Relaxed structures from a DFT study of Cl on O's site in a stack of amorphous HfO2 between W(110) electrodes with 6.2 more O per nm²

They can include metastable forms and reference structures, such as a clean host or a free molecule. Learned potentials proposed many of the starting structures, and made any amorphous part.

A periodic cell (ClHf52O117W80), relaxed in r2SCAN:
250
Lattice="10.3903 0 0 -0.9665 10.9352 0 -1.0394 0.0606 28.8357" pbc="T T T"
W 0.173 2.013 0.003
W 7.949 2.557 0.008
W 2.587 4.039 0.03
W 7.196 10.808 0.001
W -0.056 4.785 0.298
W 1.634 0.303 2.141
W 4.062 2.346 2.134
W 6.241 7.127 2.147
W 3.599 7.835 2.14
W 0.918 8.509 2.104
W 8.648 9.172 2.135
W 6.001 9.86 2.125
W 3.325 10.564 2.096
W 9.379 0.977 2.203
W 6.703 1.658 2.2
W 1.416 3.005 2.213
W 6.496 4.383 2.198
W 3.833 5.077 2.193
W 1.179 5.799 2.232
W 8.869 6.485 2.205
W 9.126 3.691 2.261
W 5.497 0.653 4.393
W 2.843 1.33 4.394
W 5.259 3.385 4.429
W 2.611 4.075 4.413
W -0.07 4.749 4.449
W 7.67 5.426 4.446
W 5.035 6.123 4.415
W 2.379 6.814 4.409
W -0.307 7.486 4.415
W 7.434 8.164 4.409
W 4.773 8.862 4.381
W 2.122 9.54 4.384
W -0.542 10.217 4.394
W 7.191 10.894 4.428
W 0.176 2.012 4.456
W 7.913 2.695 4.462
W 1.643 0.312 6.646
W 6.712 1.66 6.643
W 4.027 2.358 6.634
W 1.141 5.791 6.624
W 3.609 7.824 6.614
W 0.927 8.532 6.567
W 8.609 9.156 6.644
W 3.315 10.546 6.637
W 9.353 0.983 6.708
W 1.393 3.062 6.652
W 6.476 4.372 6.702
W 3.846 5.076 6.662
W 8.884 6.44 6.737
W 6.242 7.116 6.68
W 5.995 9.835 6.655
W 9.12 3.737 6.753
W 2.339 6.841 8.609
W -0.453 10.072 8.61
W 5.491 0.649 8.703
W 0.319 2.206 8.84
W 2.596 4.135 8.828
W 5.3 3.247 8.909
W 5.049 6.043 8.905
W -0.212 7.451 8.851
W 4.812 8.688 8.896
W 2.146 9.601 8.887
W 7.125 10.83 8.898
W 2.979 1.367 8.967
W 7.883 2.641 8.951
W 7.668 5.406 9.006
W 7.409 8.086 9.022
W 0.106 4.774 9.138
O 3.305 5.769 10.137
O 3.485 2.998 10.244
O 5.268 10.33 10.172
Cl 0.295 0.529 10.498
O 8.01 3.963 10.478
O 3.292 8.644 10.488
O 7.607 9.506 10.465
O 8.085 1.297 10.592
O 5.524 4.526 10.626
O 7.752 6.77 10.603
O 0.187 3.333 10.717
O 0.001 6.393 10.742
O 1.98 10.955 10.842
Hf 1.638 7.619 11.399
Hf 6.581 2.825 11.611
O -0.067 8.746 11.77
Hf 3.766 10.377 11.759
Hf 3.957 4.909 11.948
Hf 6.87 10.604 12.014
O 6.057 0.935 12.169
Hf 8.941 7.285 12.163
Hf 0.607 10.58 12.405
Hf -0.222 2.488 12.52
O 2.463 6.27 12.612
O 5.308 9.216 12.565
O 9.784 0.122 12.734
O 2.281 9.121 12.822
O 8.134 2.529 12.92
O 1.576 1.624 12.971
O 7.788 8.835 13.018
O 5.185 3.486 13.075
O 2.7 3.886 13.163
O 5.046 6.08 13.259
O -0.077 6.551 13.509
O 3.864 0.385 13.58
O 7.688 6.439 13.663
O -0.195 4.08 13.758
Hf 6.056 7.834 13.827
Hf 3.143 2.193 14.236
Hf 1.515 5.263 14.173
O 7.648 0.13 14.346
O 0.272 9.863 14.331
O -0.469 1.49 14.638
Hf 8.64 10.155 14.646
Hf 5.358 4.75 14.832
Hf 2.263 9.742 14.84
Hf 8.012 2.189 14.944
O 7.249 4.106 14.949
Hf 9 5.56 14.935
O 4.421 8.735 15.069
O 7.022 8.852 15.377
O 1.824 3.297 15.5
O 3.373 5.477 15.49
O 2.297 0.832 15.716
O 4.496 3.013 15.665
O 0.477 5.649 15.901
O 5.742 6.625 15.865
O -1.183 7.671 15.942
O 2.074 7.959 15.853
Hf 5.535 10.284 15.997
O 6.642 1.41 16.236
Hf 0.519 1.886 16.379
O 9.187 3.044 16.412
O 3.475 10.57 16.409
O 8.756 10.906 16.557
Hf 3.816 7.276 16.652
O 8.179 5.587 16.875
Hf 7.395 7.517 16.989
Hf 2.798 4.214 17.209
Hf 0.512 7.399 17.171
O 0.62 9.552 17.362
Hf 5.447 2.436 17.531
O 6.271 9.326 17.601
Hf 2.916 0.129 17.655
O 4.88 4.488 17.712
O 2.437 6.173 17.741
O 0.841 3.432 17.821
O 3.445 2.129 18.028
Hf 9.208 4.252 18.077
O 7.287 3.29 18.211
O 1.05 0.994 18.325
O 3.996 8.354 18.429
O -0.11 5.874 18.496
O 8.741 8.206 18.494
Hf -1.112 10.215 18.475
O 5.829 0.638 18.635
O 6.53 6.811 18.792
O 8.504 0.165 19.138
O 1.234 7.843 19.131
O 2.558 4.273 19.314
Hf 6.11 4.885 19.388
Hf 5.877 9.867 19.539
O 2.322 10.683 19.554
Hf 1.455 2.609 19.747
O -0.787 2.74 19.728
Hf 7.727 1.984 19.776
O 5.609 2.816 19.815
O 8.108 5.133 19.817
Hf 1.366 5.828 19.9
Hf 2.763 8.584 20.049
Hf 8.199 7.144 20.2
Hf 4.681 1.107 20.415
O -0.604 9.881 20.37
O 4.245 9.868 20.838
O 6.781 8.609 20.864
O 6.878 0.64 20.99
O 3.098 2.228 20.958
O 2.874 6.675 20.979
O -0.314 6.789 21.003
O 0.847 4.132 21.14
O 5.755 5.225 21.272
O 0.844 1.449 21.579
O 7.763 2.967 21.652
O 1.832 9.199 21.823
Hf 0.136 10.257 22.088
Hf -0.585 3.019 22.178
O 7.782 6.864 22.387
O 4.88 1.104 22.474
O 4.176 8.091 22.79
Hf 2.459 2.289 22.943
Hf 6.998 4.879 22.869
Hf 6.173 8.136 22.921
Hf 3.507 10.026 22.874
Hf 6.92 1.361 22.969
O -1.232 4.786 23.041
Hf 3.379 6.164 22.965
Hf -0.501 6.723 22.99
O 2.685 0.231 23.222
O 8.95 1.312 23.192
O -0.881 8.873 23.163
O 5.744 10.142 23.329
O 3.069 4.198 23.425
O 1.469 6.712 23.467
O 5.461 6.154 23.59
O 6.296 3.194 23.703
O 0.635 2.648 23.833
O 0.832 0.103 24.916
O 3.669 10.149 24.899
O 3.048 2.068 24.97
O -0.808 7.009 25.04
O 6.288 8.18 24.985
O 6.812 1.169 25.112
Hf -0.711 1.41 25.106
O 7.292 5.287 25.121
O 3.389 6.357 25.171
O 1.126 8.965 25.151
O 7.866 10.447 25.22
Hf -0.949 9.145 25.269
Hf 1.863 10.96 25.365
O 8.735 3.15 25.455
O 0.997 4.956 25.525
Hf 2.855 4.036 25.613
Hf 5.823 10.129 25.633
O 4.867 4.333 25.73
Hf 1.484 7.011 25.686
Hf 6.559 3.144 25.759
Hf 5.514 6.328 25.796
Hf -1.139 5.072 26.153
O 0.004 1.023 27.303
O 0.121 6.635 27.251
O 4.82 7.644 27.321
O -0.587 9.117 27.343
O 2.875 0.173 27.362
O 5.32 2.313 27.439
O 2.532 2.995 27.422
O 7.355 4.119 27.374
O 2.18 8.25 27.416
O 7.065 9.657 27.444
O 4.646 10.415 27.397
O -0.227 3.786 27.613
W 4.515 0.63 28.734
W 1.779 1.317 28.705
W -1.196 7.482 28.709
W 6.533 8.011 28.699
W 3.795 8.812 28.689
W 1.14 9.514 28.709
W -1.587 10.326 28.695
W 4.189 3.43 28.813
W 6.698 5.426 28.825
W 4.178 6.064 28.788
W 1.518 6.733 28.789

A periodic cell (ClHf52O117W80), relaxed in r2SCAN:
250
Lattice="10.3903 0 0 -0.9665 10.9352 0 -1.0394 0.0606 28.8357" pbc="T T T"
W 2.545 4.025 0.018
W -0.105 4.763 0.272
W 1.591 0.275 2.132
W 4.015 2.323 2.122
W 6.195 7.108 2.142
W 3.554 7.815 2.139
W 0.876 8.486 2.098
W 8.608 9.146 2.126
W 5.96 9.834 2.119
W 3.282 10.541 2.096
W 9.339 0.95 2.18
W 6.656 1.635 2.187
W 1.374 2.981 2.19
W 9.081 3.671 2.24
W 6.449 4.362 2.186
W 3.788 5.059 2.185
W 1.133 5.779 2.215
W 8.827 6.467 2.195
W 5.441 0.621 4.377
W 2.794 1.297 4.395
W 0.132 1.984 4.403
W 7.858 2.672 4.43
W 5.211 3.359 4.417
W 2.571 4.051 4.388
W -0.115 4.729 4.42
W 7.616 5.412 4.421
W 4.984 6.1 4.412
W 2.329 6.79 4.413
W -0.348 7.473 4.411
W 7.395 8.141 4.412
W 4.721 8.832 4.384
W 2.074 9.504 4.392
W -0.585 10.185 4.386
W 7.132 10.858 4.396
W 1.601 0.243 6.645
W 9.293 0.931 6.59
W 6.651 1.642 6.632
W 3.985 2.314 6.612
W 1.361 3.048 6.592
W 1.08 5.764 6.599
W 3.554 7.793 6.631
W 0.863 8.505 6.612
W 5.942 9.819 6.64
W 9.05 3.743 6.668
W 6.423 4.353 6.689
W 3.803 5.042 6.665
W 8.836 6.418 6.716
W 6.19 7.097 6.662
W 8.589 9.143 6.679
W 3.262 10.508 6.651
W 0.115 2.053 8.507
W 2.259 6.759 8.618
W 5.455 0.637 8.712
W 2.488 4.065 8.801
W -0.554 10.058 8.82
W 7.156 10.922 8.831
W 2.933 1.294 8.948
W 7.919 2.67 8.909
W 5.24 3.236 8.893
W 4.996 6.014 8.906
W -0.229 7.355 8.864
W 4.797 8.661 8.892
W 2.091 9.565 8.923
W 7.653 5.431 8.95
W 7.352 8.086 8.952
W 0.028 4.63 9.387
O 5.38 10.333 10.128
O 3.404 2.928 10.177
O 3.274 5.731 10.158
O 7.961 9.657 10.258
O 7.998 4.002 10.441
Cl 0.649 1.09 10.537
O 7.837 6.835 10.535
O 3.339 8.667 10.504
O 8.177 1.307 10.554
O 5.474 4.451 10.619
O 0.049 6.465 10.794
O 2.08 10.954 10.872
O 0.257 3.836 11.188
Hf 1.683 7.653 11.422
Hf 6.644 2.845 11.612
O -0.043 8.763 11.805
Hf 3.841 10.389 11.805
Hf 6.969 10.617 11.919
Hf 3.986 4.939 11.981
O 6.166 0.939 12.128
Hf 8.996 7.272 12.165
Hf 0.592 10.597 12.351
O 5.397 9.215 12.501
O 9.856 0.153 12.641
Hf -0.116 2.586 12.638
O 2.523 6.32 12.651
O 2.314 9.188 12.83
O 8.213 2.599 12.914
O 7.839 8.858 12.93
O 1.676 1.608 13.087
O 5.248 3.498 13.085
O 2.76 3.909 13.212
O 5.111 6.095 13.255
O -0.015 6.558 13.529
O 4.087 0.405 13.677
O 7.747 6.46 13.67
Hf 6.118 7.854 13.798
O -0.163 4.095 13.995
Hf 1.579 5.298 14.213
O 7.706 0.163 14.29
Hf 3.235 2.188 14.267
O 0.306 9.909 14.298
O -0.43 1.487 14.643
Hf 8.681 10.202 14.613
Hf 5.416 4.774 14.846
Hf 2.291 9.794 14.845
Hf 8.052 2.215 14.948
O 7.303 4.13 14.976
Hf 9.07 5.6 14.967
O 4.487 8.748 15.017
O 7.102 8.87 15.33
O 3.434 5.524 15.516
O 1.914 3.291 15.551
O 2.376 0.813 15.728
O 4.574 3.047 15.684
O 0.575 5.696 15.944
O 5.796 6.648 15.871
O 2.151 8.01 15.882
Hf 5.574 10.294 15.927
O -1.124 7.664 15.964
O 6.672 1.411 16.222
Hf 0.573 1.901 16.39
O 9.2 2.965 16.488
O 3.527 10.522 16.457
O 8.809 10.884 16.536
Hf 3.885 7.329 16.68
O 8.23 5.587 16.895
Hf 7.443 7.531 16.98
Hf 2.837 4.256 17.238
Hf 0.577 7.423 17.193
O 0.654 9.564 17.383
Hf 5.476 2.44 17.535
O 6.257 9.303 17.531
Hf 2.964 0.124 17.68
O 4.908 4.496 17.738
O 0.866 3.446 17.832
O 2.533 6.235 17.773
O 3.474 2.139 18.034
Hf 9.235 4.25 18.103
O 7.306 3.293 18.228
O 1.076 1.006 18.321
O -0.056 5.874 18.493
O 8.749 8.227 18.507
O 4.082 8.421 18.536
Hf -1.1 10.232 18.477
O 5.834 0.64 18.647
O 6.556 6.814 18.777
O 8.479 0.126 19.095
O 1.256 7.858 19.157
O 2.564 4.295 19.328
Hf 6.148 4.878 19.39
Hf 5.81 9.814 19.482
O 2.317 10.704 19.592
O -0.774 2.716 19.746
Hf 7.738 1.943 19.766
Hf 1.472 2.615 19.751
O 5.63 2.818 19.823
O 8.145 5.151 19.816
Hf 1.366 5.837 19.933
Hf 2.766 8.589 20.106
Hf 8.186 7.166 20.203
Hf 4.69 1.123 20.431
O -0.601 9.908 20.378
O 6.746 8.608 20.853
O 4.234 9.89 20.866
O 6.884 0.63 20.996
O 3.111 2.257 20.97
O 2.88 6.678 21.007
O -0.318 6.807 21.003
O 0.845 4.142 21.144
O 5.782 5.239 21.266
O 0.857 1.464 21.585
O 7.767 2.965 21.645
O 1.82 9.198 21.858
Hf 0.129 10.272 22.102
Hf -0.589 3.02 22.169
O 7.778 6.879 22.391
O 4.883 1.121 22.489
O 4.165 8.102 22.8
Hf 2.455 2.302 22.947
Hf 6.999 4.886 22.869
Hf 6.163 8.146 22.915
Hf 3.505 10.043 22.886
Hf 6.923 1.366 22.96
O -1.235 4.792 23.039
Hf 3.372 6.172 22.987
Hf -0.511 6.732 22.987
O 2.687 0.247 23.222
O 8.954 1.307 23.185
O -0.896 8.881 23.16
O 5.738 10.148 23.338
O 3.06 4.208 23.438
O 1.457 6.719 23.475
O 5.454 6.158 23.59
O 6.297 3.202 23.697
O 0.627 2.657 23.835
O 0.82 0.106 24.893
O 3.657 10.157 24.909
O 3.038 2.074 24.976
O -0.821 7.015 25.035
O 6.273 8.184 24.987
O 6.802 1.174 25.108
Hf -0.721 1.415 25.099
O 7.285 5.293 25.129
O 3.377 6.367 25.18
O 1.112 8.972 25.154
O 7.855 10.453 25.225
Hf -0.964 9.15 25.259
O 8.717 3.151 25.448
Hf 1.849 10.966 25.362
O 0.985 4.958 25.522
Hf 2.843 4.039 25.622
Hf 5.809 10.134 25.63
O 4.857 4.338 25.725
Hf 1.466 7.016 25.683
Hf 6.545 3.144 25.752
Hf 5.505 6.332 25.795
Hf -1.143 5.073 26.134
O 0.096 6.626 27.241
O -0.021 1.006 27.291
O 4.784 7.631 27.323
O -0.619 9.1 27.335
O 2.842 0.157 27.36
O 5.28 2.297 27.426
O 2.49 2.978 27.416
O 7.329 4.106 27.385
O 2.145 8.243 27.419
O 7.033 9.637 27.439
O 4.613 10.398 27.392
O -0.254 3.769 27.598
W 4.481 0.614 28.726
W 1.741 1.301 28.696
W -1.235 7.458 28.698
W 6.491 7.995 28.697
W 3.756 8.798 28.688
W 1.096 9.499 28.706
W -1.621 10.307 28.684
W -0.904 2.05 28.823
W 6.861 2.592 28.832
W 4.146 3.407 28.806
W 6.646 5.408 28.825
W 4.13 6.045 28.78
W 1.477 6.719 28.783
W 6.117 10.846 28.828

A periodic cell (ClHf52O117W80), relaxed in r2SCAN:
250
Lattice="10.3903 0 0 -0.9665 10.9352 0 -1.0394 0.0606 28.8357" pbc="T T T"
W 0.163 2.029 0.001
W 7.937 2.568 0.008
W 2.572 4.054 0.029
W 7.187 10.82 -0.003
W -0.067 4.801 0.306
W 1.625 0.318 2.137
W 4.054 2.363 2.131
W 6.235 7.14 2.142
W 3.586 7.852 2.13
W 0.909 8.522 2.104
W 8.645 9.188 2.135
W 5.992 9.875 2.118
W 3.315 10.58 2.1
W 9.369 0.994 2.201
W 6.699 1.676 2.195
W 1.404 3.018 2.217
W 6.488 4.4 2.195
W 3.82 5.091 2.189
W 1.171 5.815 2.237
W 8.861 6.501 2.205
W 9.117 3.709 2.262
W 5.488 0.669 4.384
W 2.827 1.339 4.396
W 5.25 3.408 4.418
W 2.595 4.085 4.418
W 7.666 5.44 4.448
W 5.019 6.146 4.397
W 2.36 6.826 4.411
W -0.318 7.499 4.426
W 7.433 8.187 4.399
W 4.77 8.874 4.362
W 2.11 9.55 4.375
W -0.558 10.228 4.389
W 7.189 10.91 4.422
W 0.171 2.033 4.466
W 7.908 2.71 4.462
W -0.08 4.757 4.452
W 1.635 0.298 6.628
W 6.715 1.682 6.637
W 4.051 2.383 6.606
W 3.82 5.097 6.647
W 1.124 5.791 6.627
W 6.251 7.159 6.632
W 3.578 7.858 6.593
W 0.906 8.558 6.587
W 6.006 9.875 6.623
W 3.346 10.553 6.596
W 9.369 1.01 6.698
W 1.368 3.069 6.705
W 6.471 4.405 6.687
W 8.882 6.458 6.736
W 8.644 9.199 6.686
W 9.123 3.754 6.796
W 2.278 6.887 8.602
W 5.472 0.655 8.746
W 2.903 1.268 8.661
W 5.018 6.147 8.776
W 4.835 8.757 8.844
W -0.599 10.119 8.789
W 0.333 2.058 8.936
W 7.888 2.666 8.939
W 5.28 3.249 8.903
W 2.657 4.186 8.883
W -0.241 7.377 8.88
W 7.406 8.113 8.948
W 2.105 9.546 8.923
W 7.203 10.945 8.868
W 7.565 5.41 9.088
W 0.127 4.724 9.158
O 3.358 5.916 10.058
O 5.429 10.351 10.169
O 5.829 5.014 10.25
O 8.016 9.676 10.262
O 3.903 3.49 10.46
O 7.995 3.932 10.509
O 3.553 8.52 10.463
O 8.178 1.32 10.596
O 7.832 6.894 10.567
O 0.02 3.37 10.698
Cl 2.065 1.647 10.842
O 0.042 6.419 10.773
O 1.783 9.973 10.975
Hf 1.682 7.725 11.418
Hf 6.595 2.733 11.575
Hf 3.773 10.234 11.727
Hf 4.009 4.992 11.855
O -0.069 8.719 11.928
Hf 6.896 10.578 11.924
O 6.035 0.878 12.169
Hf 8.999 7.246 12.207
Hf 0.5 10.654 12.39
O 9.855 0.239 12.462
Hf -0.295 2.475 12.48
O 2.362 6.112 12.484
O 5.373 9.203 12.505
O 8.105 2.504 12.929
O 5.493 3.769 12.862
O 2.623 8.781 13.009
O 7.832 8.882 12.951
O 1.422 1.71 13.264
O 3.028 3.895 13.321
O 5.015 6.213 13.252
O 3.601 0.308 13.366
O -0.053 6.498 13.572
O 7.721 6.458 13.702
O -0.172 4.036 13.768
Hf 6.092 7.842 13.819
Hf 1.558 5.187 14.165
O 7.651 0.1 14.27
Hf 3.068 2.104 14.327
O 0.276 9.853 14.278
Hf 8.635 10.18 14.636
O -0.564 1.396 14.664
Hf 5.336 4.751 14.73
Hf 2.301 9.612 14.763
Hf 7.968 2.2 14.948
O 7.237 4.114 14.965
Hf 9.039 5.525 14.964
O 4.486 8.706 15.094
O 7.1 8.847 15.367
O 4.607 2.934 15.541
O 1.825 3.285 15.547
O 3.399 5.481 15.537
O 2.225 0.804 15.774
O 0.559 5.613 15.916
O 5.774 6.593 15.86
O 2.125 7.955 15.925
O -1.143 7.594 15.984
Hf 5.565 10.258 15.972
O 6.688 1.358 16.259
O 3.478 10.609 16.288
Hf 0.489 1.843 16.395
O 9.187 3.057 16.375
O 8.758 10.819 16.562
Hf 3.877 7.256 16.69
O 8.192 5.549 16.898
Hf 7.41 7.475 16.98
Hf 2.741 4.241 17.249
Hf 0.547 7.36 17.195
O 0.605 9.506 17.404
Hf 5.412 2.398 17.487
Hf 2.923 0.074 17.622
O 6.229 9.247 17.563
O 4.831 4.425 17.711
O 0.797 3.375 17.839
O 2.494 6.202 17.801
O 3.421 2.101 17.978
Hf 9.187 4.215 18.087
O 7.264 3.239 18.198
O 1.029 0.95 18.328
O -0.081 5.811 18.491
O 8.692 8.17 18.533
O 3.998 8.427 18.499
Hf -1.129 10.17 18.506
O 5.753 0.579 18.61
O 6.479 6.759 18.762
O 8.439 0.099 19.094
O 1.18 7.811 19.175
O 2.489 4.25 19.329
Hf 6.09 4.825 19.362
Hf 5.768 9.796 19.49
O 2.261 10.675 19.558
Hf 7.69 1.916 19.757
Hf 1.408 2.562 19.752
O -0.822 2.684 19.754
O 5.581 2.769 19.794
O 8.089 5.105 19.795
Hf 1.312 5.803 19.961
Hf 2.696 8.582 20.083
Hf 8.114 7.11 20.21
Hf 4.634 1.082 20.408
O -0.662 9.871 20.412
O 6.681 8.564 20.851
O 4.178 9.86 20.864
O 6.829 0.599 20.977
O 3.059 2.216 20.956
O 2.839 6.663 21.004
O -0.384 6.754 21.011
O 0.809 4.1 21.168
O 5.75 5.202 21.242
O 0.806 1.43 21.593
O 7.711 2.933 21.637
O 1.771 9.186 21.855
Hf 0.079 10.25 22.129
Hf -0.643 2.995 22.169
O 7.728 6.855 22.397
O 4.84 1.1 22.473
O 4.116 8.088 22.823
Hf 2.407 2.289 22.938
Hf 6.949 4.861 22.859
Hf 6.116 8.127 22.915
Hf 3.459 10.027 22.885
Hf 6.873 1.346 22.953
O 9.1 4.766 23.032
Hf 3.323 6.164 22.982
Hf -0.565 6.708 22.999
O 2.648 0.234 23.225
O 8.906 1.29 23.187
O -0.943 8.85 23.18
O 5.697 10.133 23.335
O 3.022 4.194 23.43
O 1.409 6.702 23.476
O 5.409 6.138 23.577
O 6.253 3.181 23.698
O 0.582 2.638 23.834
O 0.78 0.084 24.887
O 3.621 10.157 24.912
O 2.988 2.065 24.972
O 6.249 8.168 24.982
O 6.78 1.164 25.108
Hf -0.755 1.405 25.097
O 7.244 5.28 25.119
O -0.86 6.992 25.055
O 3.346 6.353 25.18
O 1.076 8.957 25.153
O 7.824 10.439 25.221
Hf -1.002 9.129 25.277
Hf 1.809 10.956 25.363
O 8.697 3.146 25.456
O 0.954 4.952 25.533
Hf 2.812 4.032 25.61
Hf 5.786 10.124 25.627
O 4.825 4.324 25.731
Hf 1.439 7.005 25.689
Hf 6.521 3.139 25.751
Hf 5.476 6.32 25.789
Hf -1.188 5.066 26.162
O -0.012 1.033 27.296
O 0.088 6.642 27.263
O 4.805 7.649 27.319
O 2.863 0.188 27.36
O 5.3 2.314 27.446
O 2.51 3.001 27.427
O 7.324 4.121 27.363
O 2.16 8.255 27.411
O -0.599 9.13 27.35
O 7.047 9.66 27.444
O 4.633 10.429 27.397
O -0.251 3.795 27.618
W 4.497 0.64 28.729
W 1.763 1.328 28.702
W -1.211 7.506 28.717
W 6.518 8.019 28.7
W 3.778 8.817 28.685
W 1.131 9.529 28.703
W -1.599 10.344 28.694
W 4.17 3.438 28.812
W 6.689 5.43 28.823
W 4.163 6.073 28.787
W 1.503 6.742 28.788

A periodic cell (ClHf52O117W80), relaxed in r2SCAN:
250
Lattice="10.3903 0 0 -0.9665 10.9352 0 -1.0394 0.0606 28.8357" pbc="T T T"
W 0.075 2.067 0.006
W 7.84 2.612 0.007
W 2.483 4.092 0.036
W 7.099 10.869 0.003
W -0.159 4.848 0.3
W 3.954 2.408 2.138
W 6.136 7.19 2.133
W 3.49 7.903 2.139
W 0.814 8.575 2.107
W 8.549 9.237 2.136
W 5.895 9.922 2.124
W 3.215 10.63 2.106
W 1.529 0.369 2.154
W 9.274 1.04 2.201
W 6.598 1.72 2.2
W 1.311 3.067 2.216
W 6.387 4.444 2.193
W 3.725 5.142 2.19
W 1.073 5.864 2.235
W 8.766 6.55 2.199
W 9.017 3.757 2.253
W 8.047 0.03 4.421
W 5.379 0.725 4.389
W 2.727 1.389 4.42
W 5.149 3.462 4.419
W 2.496 4.142 4.413
W -0.177 4.812 4.445
W 7.555 5.496 4.431
W 4.912 6.2 4.394
W 2.256 6.888 4.416
W -0.419 7.556 4.418
W 7.325 8.236 4.387
W 4.658 8.938 4.368
W 2.009 9.61 4.396
W -0.652 10.283 4.396
W 0.064 2.083 4.455
W 7.804 2.758 4.453
W 6.603 1.736 6.648
W 3.957 2.435 6.639
W 3.712 5.161 6.632
W 0.991 5.856 6.624
W 6.113 7.212 6.628
W 3.462 7.921 6.609
W 0.764 8.599 6.593
W 8.509 9.224 6.64
W 5.876 9.926 6.607
W 1.524 0.375 6.687
W 9.275 1.033 6.676
W 1.283 3.119 6.682
W 9.001 3.804 6.724
W 6.361 4.454 6.687
W 8.768 6.494 6.732
W 3.218 10.628 6.668
W 2.182 6.969 8.597
W 8.045 0.03 8.849
W 5.445 0.656 8.79
W 0.164 2.195 8.794
W 2.497 4.284 8.823
W 4.907 6.16 8.774
W 1.943 9.625 8.842
W -0.703 10.024 8.797
W 3.09 1.652 8.943
W 7.862 2.701 8.884
W -0.4 7.408 8.946
W 7.281 8.163 8.854
W 5.214 3.311 8.996
W 7.456 5.428 9.02
W 4.685 8.784 8.969
W -0.03 4.739 9.164
O 3.209 5.91 10.084
O 7.976 9.699 10.219
O 5.461 10.363 10.209
Cl 1.237 0.769 10.314
O 5.702 4.999 10.318
O 3.505 3.307 10.389
O 8.106 4.046 10.421
O 8.115 6.987 10.358
O 8.293 1.315 10.567
O 0.196 3.315 10.718
O 0.18 6.316 10.74
O 3.936 8.343 10.804
O 2.033 9.918 10.957
Hf 1.942 7.666 11.395
Hf 6.789 2.672 11.565
Hf 4.069 4.906 11.792
Hf 3.956 10.197 11.793
O 0.128 8.623 11.904
Hf 7.072 10.553 11.96
O 6.24 0.856 12.233
Hf 9.181 7.177 12.178
O -0.359 0.11 12.548
Hf -0.076 2.408 12.476
O 2.509 6.071 12.538
Hf 0.758 10.485 12.482
O 5.564 9.235 12.637
O 5.578 3.683 12.765
O 1.75 1.637 12.946
O 8.311 2.474 12.903
O 7.993 8.787 12.927
O 2.637 8.786 13.053
O 5.122 6.138 13.19
O 3.811 0.24 13.445
O 3.21 3.879 13.386
O 0.066 6.448 13.593
O 7.861 6.366 13.638
O 0.026 3.98 13.747
Hf 6.24 7.743 13.806
Hf 1.706 5.153 14.197
O 7.845 0.079 14.277
Hf 3.211 2.051 14.32
O 0.417 9.762 14.343
O -0.337 1.393 14.613
Hf 8.783 10.128 14.619
Hf 5.414 4.673 14.654
Hf 8.123 2.147 14.918
O 7.329 4.04 14.899
Hf 9.163 5.451 14.943
Hf 2.457 9.561 14.856
O 4.578 8.655 15.107
O 7.223 8.793 15.339
O 4.761 2.837 15.482
O 1.959 3.226 15.542
O 3.525 5.437 15.559
O 2.34 0.753 15.742
O 5.901 6.535 15.792
O 0.685 5.558 15.933
Hf 5.694 10.211 15.927
O -1.024 7.545 16.004
O 2.27 7.892 15.974
O 6.824 1.306 16.238
O 9.303 3.036 16.333
O 3.607 10.582 16.35
Hf 0.606 1.808 16.391
O -1.541 10.824 16.54
Hf 4.035 7.198 16.724
O 8.284 5.492 16.854
Hf 7.516 7.42 16.959
Hf 0.672 7.317 17.203
Hf 2.811 4.218 17.281
Hf 5.505 2.336 17.44
O 0.691 9.468 17.394
O 6.286 9.19 17.526
Hf 2.999 0.05 17.641
O 4.901 4.36 17.686
O 0.875 3.332 17.831
O 2.636 6.183 17.828
O 3.505 2.076 17.949
Hf 9.266 4.173 18.07
O 7.334 3.183 18.173
O 1.11 0.913 18.326
O 0.023 5.76 18.47
Hf -1.077 10.132 18.49
O 5.838 0.578 18.628
O 8.717 8.138 18.565
O 4.102 8.424 18.572
O 6.508 6.701 18.687
O 8.486 0.044 19.078
O 1.247 7.778 19.187
Hf 6.167 4.765 19.327
O 2.514 4.227 19.352
Hf 5.778 9.748 19.461
O 2.327 10.655 19.56
O -0.773 2.651 19.722
O 8.165 5.079 19.722
Hf 7.743 1.865 19.75
Hf 1.429 2.536 19.765
O 5.643 2.758 19.809
Hf 1.333 5.78 20.003
Hf 2.752 8.554 20.123
Hf 8.09 7.064 20.218
Hf 4.684 1.079 20.414
O -0.577 9.904 20.386
O 6.669 8.524 20.836
O 4.213 9.866 20.879
O 6.882 0.58 20.995
O 3.079 2.185 20.961
O 2.864 6.639 21.036
O -0.39 6.741 21.001
O 0.825 4.084 21.186
O 5.903 5.263 21.193
O 0.815 1.438 21.62
O 7.758 2.923 21.627
O 1.798 9.196 21.861
Hf 0.107 10.265 22.128
Hf -0.626 3 22.205
O 7.746 6.883 22.424
O 4.865 1.108 22.475
O 4.113 8.103 22.826
Hf 6.969 4.883 22.885
Hf 6.112 8.133 22.924
Hf 3.474 10.045 22.896
Hf 6.9 1.351 22.953
Hf 2.416 2.303 22.952
O 9.11 4.785 23.049
Hf 3.311 6.186 23.029
Hf -0.565 6.74 22.999
O 2.657 0.247 23.239
O 8.922 1.3 23.217
O -0.937 8.882 23.169
O 5.703 10.139 23.348
O 3.011 4.213 23.436
O 1.398 6.732 23.492
O 5.402 6.145 23.563
O 6.265 3.192 23.683
O 0.594 2.658 23.866
O 0.777 0.114 24.915
O 3.616 10.155 24.922
O 2.999 2.081 24.981
O -0.881 7.021 25.046
O 6.226 8.179 24.994
O 6.749 1.175 25.112
Hf -0.762 1.425 25.138
O 7.229 5.307 25.123
O 3.327 6.382 25.201
O 1.06 8.979 25.159
O 7.809 10.459 25.239
Hf -1.016 9.159 25.274
Hf 1.807 10.969 25.375
O 8.665 3.166 25.462
O 0.932 4.98 25.547
Hf 2.788 4.047 25.627
Hf 5.757 10.14 25.642
Hf 6.486 3.151 25.748
O 4.804 4.347 25.708
Hf 1.411 7.03 25.712
Hf 5.45 6.345 25.82
Hf -1.219 5.097 26.15
O -0.088 1.077 27.301
O 0.026 6.684 27.261
O 4.73 7.704 27.312
O 2.777 0.23 27.368
O 5.21 2.349 27.446
O 2.421 3.032 27.428
O 7.242 4.148 27.366
O 2.083 8.31 27.428
O -0.677 9.169 27.353
O 4.557 10.471 27.401
O 6.971 9.712 27.454
O -0.326 3.838 27.623
W 4.417 0.684 28.735
W 1.677 1.371 28.709
W -1.298 7.543 28.715
W 6.428 8.06 28.697
W 3.7 8.866 28.689
W 1.043 9.578 28.715
W -1.68 10.382 28.701
W 4.078 3.478 28.814
W 6.596 5.475 28.812
W 4.073 6.115 28.773
W 1.421 6.791 28.797
